Relaxed structures: AuSBr

In AuSBr, a fraction x of the Br atoms was replaced by I. Every composition used one cell of 12 atoms with 4 of these sites, and the atoms and the lattice relaxed.

AuSBr (P-1), relaxed in r2SCAN+D3(BJ) (our DFT code):
{"group": "P-1", "cell": {"a": 5.462, "b": 5.47, "c": 5.77, "alpha": 64.01, "beta": 77.1, "gamma": 86.45}, "sites": [["Au", "1a", 0, 0, 0], ["Au", "1f", 0.5, 0, 0.5], ["Br", "2i", 0.315, 0.3636, 0.8757], ["S", "2i", 0.0934, 0.1403, 0.5346]]}

AuSBr (P-1), relaxed in rVV10 (our DFT code):
{"group": "P-1", "cell": {"a": 5.449, "b": 5.556, "c": 5.858, "alpha": 77.36, "beta": 63.86, "gamma": 85.94}, "sites": [["Au", "1a", 0, 0, 0], ["Au", "1g", 0, 0.5, 0.5], ["Br", "2i", 0.3703, 0.3172, 0.8753], ["S", "2i", 0.1447, 0.0921, 0.5333]]}

AuSBr (P-1), relaxed in HSE06+D3(BJ) (our DFT code):
{"group": "P-1", "cell": {"a": 5.33, "b": 5.451, "c": 5.693, "alpha": 77.35, "beta": 64.36, "gamma": 85.9}, "sites": [["Au", "1a", 0, 0, 0], ["Au", "1g", 0, 0.5, 0.5], ["Br", "2i", 0.3614, 0.3147, 0.88], ["S", "2i", 0.1435, 0.0909, 0.5345]]}

AuSBr (P-1), relaxed in LDA (SIESTA) (doubtful: it relaxed to a cell whose proportions differ from the given one's by over 8%):
{"group": "P-1", "cell": {"a": 4.972, "b": 5.458, "c": 5.691, "alpha": 73.97, "beta": 64.45, "gamma": 82.24}, "sites": [["Au", "1a", 0, 0, 0], ["Au", "1g", 0, 0.5, 0.5], ["Br", "2i", 0.3811, 0.3296, 0.872], ["S", "2i", 0.1657, 0.0784, 0.5263]]}

AuSBr (P-1), relaxed in optB88-vdW (CP2K):
{"group": "P-1", "cell": {"a": 5.486, "b": 5.544, "c": 5.851, "alpha": 76.81, "beta": 63.68, "gamma": 86.0}, "sites": [["Au", "1a", 0, 0, 0], ["Au", "1g", 0, 0.5, 0.5], ["Br", "2i", 0.3705, 0.3157, 0.8722], ["S", "2i", 0.146, 0.0918, 0.5321]]}

Au4S4IBr3 (P1), relaxed in rVV10 (our DFT code):
12
Lattice="1.2635 5.7406 -0.1113 -5.3002 2.5043 4.7655 4.5705 -3.197 5.2273" pbc="T T T"
S 1.236 3.432 0.616
I 1.838 0.192 1.909
Br -1.375 2.307 3.016
S 0.325 4.832 4.172
Au -1.876 5.394 4.726
Au 0.256 2.525 4.945
Au 2.403 -0.341 5.145
S 0.197 0.216 5.731
Br 1.898 2.751 6.854
Br -1.235 4.838 8.037
S -0.719 1.62 9.228
Au 0.521 5.046 9.851

Au4S4IBr3 (P1), relaxed in HSE06+D3(BJ) (our DFT code):
12
Lattice="1.2421 5.5706 -0.1323 -5.194 2.406 4.6436 4.4904 -3.1233 5.1326" pbc="T T T"
S 1.2 3.331 0.595
I 1.781 0.18 1.848
Br -1.346 2.216 2.993
S 0.327 4.669 4.064
Au -1.835 5.21 4.621
Au 0.262 2.43 4.825
Au 2.366 -0.35 5.017
S 0.2 0.191 5.597
Br 1.881 2.65 6.639
Br -1.176 4.648 7.856
S -0.681 1.524 9.018
Au 0.523 4.848 9.614

Au4S4IBr3 (P1), relaxed in optB88-vdW (CP2K):
12
Lattice="1.2849 5.7314 -0.0929 -5.2868 2.4941 4.8229 4.5378 -3.1503 5.2487" pbc="T T T"
S 1.243 3.432 0.632
I 1.83 0.191 1.923
Br -1.358 2.318 3.064
S 0.34 4.837 4.219
Au -1.859 5.391 4.788
Au 0.255 2.536 4.993
Au 2.387 -0.31 5.18
S 0.183 0.235 5.78
Br 1.877 2.765 6.906
Br -1.21 4.866 8.128
S -0.725 1.652 9.304
Au 0.522 5.075 9.945

Au2S2IBr (P1), relaxed in r2SCAN+D3(BJ) (our DFT code):
12
Lattice="1.2527 5.6678 -0.094 -5.2397 2.4865 4.9389 4.4729 -3.1259 5.3429" pbc="T T T"
S 1.199 3.397 0.626
I 1.717 0.197 1.948
Br -1.415 2.304 3.217
S 0.268 4.79 4.347
Au -1.881 5.342 4.948
Au 0.222 2.514 5.072
Au 2.349 -0.298 5.197
Au 5.705 2.542 5.227
S 0.189 0.243 5.814
I 1.96 2.712 7.042
Br -1.172 4.819 8.311
S -0.742 1.636 9.535

Au2S2IBr (P1), relaxed in rVV10 (our DFT code):
12
Lattice="1.2575 5.7563 -0.1077 -5.301 2.5212 4.866 4.5915 -3.2099 5.3547" pbc="T T T"
S 1.205 3.448 0.644
I 1.77 0.199 1.978
Br -1.434 2.324 3.134
S 0.296 4.848 4.286
Au -1.893 5.411 4.895
Au 0.251 2.533 5.032
Au 2.424 -0.333 5.193
S 0.221 0.225 5.808
I 2.044 2.733 7.035
Br -1.16 4.858 8.19
S -0.688 1.626 9.45
Au 0.525 5.067 10.088

Au2S2IBr (P1), relaxed in HSE06+D3(BJ) (our DFT code):
12
Lattice="1.2443 5.5832 -0.1344 -5.1875 2.4065 4.6999 4.5115 -3.1345 5.2274" pbc="T T T"
S 1.177 3.347 0.613
I 1.74 0.189 1.891
Br -1.39 2.224 3.055
S 0.317 4.673 4.134
Au -1.839 5.216 4.723
Au 0.261 2.426 4.871
Au 2.389 -0.346 5.054
S 0.217 0.191 5.644
I 2.024 2.617 6.787
Br -1.106 4.651 7.952
S -0.643 1.518 9.165
Au 0.545 4.854 9.767

Au2S2IBr (P1), relaxed in optB88-vdW (CP2K):
12
Lattice="1.2759 5.7486 -0.0827 -5.2857 2.5206 4.9436 4.5592 -3.1598 5.3933" pbc="T T T"
S 1.208 3.447 0.663
I 1.76 0.197 1.996
Br -1.411 2.344 3.201
S 0.307 4.863 4.355
Au -1.88 5.419 4.977
Au 0.248 2.555 5.1
Au 2.405 -0.295 5.243
Au 5.809 2.589 5.283
S 0.206 0.253 5.873
I 2.034 2.752 7.123
Br -1.136 4.898 8.328
S -0.694 1.669 9.565

Au4S4I3Br (P1), relaxed in rVV10 (our DFT code) (doubtful: it relaxed to a cell whose proportions differ from the given one's by over 8%):
12
Lattice="1.2457 5.7807 -0.0819 -5.2959 2.5636 4.9914 4.62 -3.2156 5.501" pbc="T T T"
Au 0.003 -0.001 0.018
S 1.199 3.46 0.696
Br 1.604 0.225 1.991
I -1.553 2.382 3.257
S 0.301 4.885 4.473
Au -1.89 5.447 5.139
Au 0.305 2.565 5.21
Au 2.473 -0.323 5.283
S 0.295 0.241 5.929
I 2.147 2.732 7.19
I -1.135 4.933 8.33
S -0.615 1.66 9.74

Au4S4I3Br (P1), relaxed in HSE06+D3(BJ) (our DFT code):
12
Lattice="1.2392 5.6005 -0.1172 -5.1799 2.4302 4.7921 4.5454 -3.1413 5.3562" pbc="T T T"
Au 0.008 0.005 0.017
S 1.185 3.356 0.65
Br 1.608 0.216 1.881
I -1.486 2.261 3.129
S 0.341 4.687 4.283
Au -1.824 5.23 4.902
Au 0.317 2.44 5.022
Au 2.441 -0.35 5.141
S 0.285 0.192 5.747
I 2.107 2.612 6.936
I -1.093 4.71 8.062
S -0.562 1.534 9.4

Au4S4I3Br (P1), relaxed in optB88-vdW (CP2K):
12
Lattice="1.2578 5.7758 -0.0543 -5.2779 2.5724 5.0906 4.5912 -3.1694 5.5668" pbc="T T T"
Au 0.002 -0.002 0.014
S 1.203 3.459 0.716
Br 1.584 0.22 1.979
I -1.523 2.401 3.329
S 0.315 4.904 4.58
Au -1.872 5.46 5.247
Au 0.308 2.591 5.314
Au 2.459 -0.287 5.376
S 0.286 0.275 6.032
I 2.132 2.762 7.315
I -1.135 4.99 8.508
S -0.618 1.709 9.908

AuSI (P-1), relaxed in r2SCAN+D3(BJ) (our DFT code):
{"group": "P-1", "cell": {"a": 5.489, "b": 5.84, "c": 5.988, "alpha": 65.43, "beta": 85.82, "gamma": 77.83}, "sites": [["Au", "1a", 0, 0, 0], ["Au", "1e", 0.5, 0.5, 0], ["I", "2i", 0.3247, 0.8718, 0.3599], ["S", "2i", 0.0921, 0.5446, 0.1239]]}

AuSI (P-1), relaxed in rVV10 (our DFT code) (doubtful: it relaxed to a cell whose proportions differ from the given one's by over 8%):
{"group": "P-1", "cell": {"a": 5.586, "b": 5.927, "c": 5.962, "alpha": 64.68, "beta": 85.3, "gamma": 78.29}, "sites": [["Au", "1a", 0, 0, 0], ["Au", "1e", 0.5, 0.5, 0], ["I", "2i", 0.3255, 0.8672, 0.3693], ["S", "2i", 0.0915, 0.5419, 0.1285]]}

AuSI (P-1), relaxed in HSE06+D3(BJ) (our DFT code):
{"group": "P-1", "cell": {"a": 5.491, "b": 5.694, "c": 5.748, "alpha": 65.39, "beta": 77.65, "gamma": 84.59}, "sites": [["Au", "1a", 0, 0, 0], ["Au", "1f", 0.5, 0, 0.5], ["I", "2i", 0.326, 0.3649, 0.8719], ["S", "2i", 0.088, 0.1306, 0.5421]]}

AuSI (P-1), relaxed in optB88-vdW (CP2K):
{"group": "P-1", "cell": {"a": 5.565, "b": 5.926, "c": 6.088, "alpha": 64.65, "beta": 85.36, "gamma": 78.08}, "sites": [["Au", "1a", 0, 0, 0], ["Au", "1e", 0.5, 0.5, 0], ["I", "2i", 0.3245, 0.8663, 0.3655], ["S", "2i", 0.091, 0.5424, 0.1273]]}
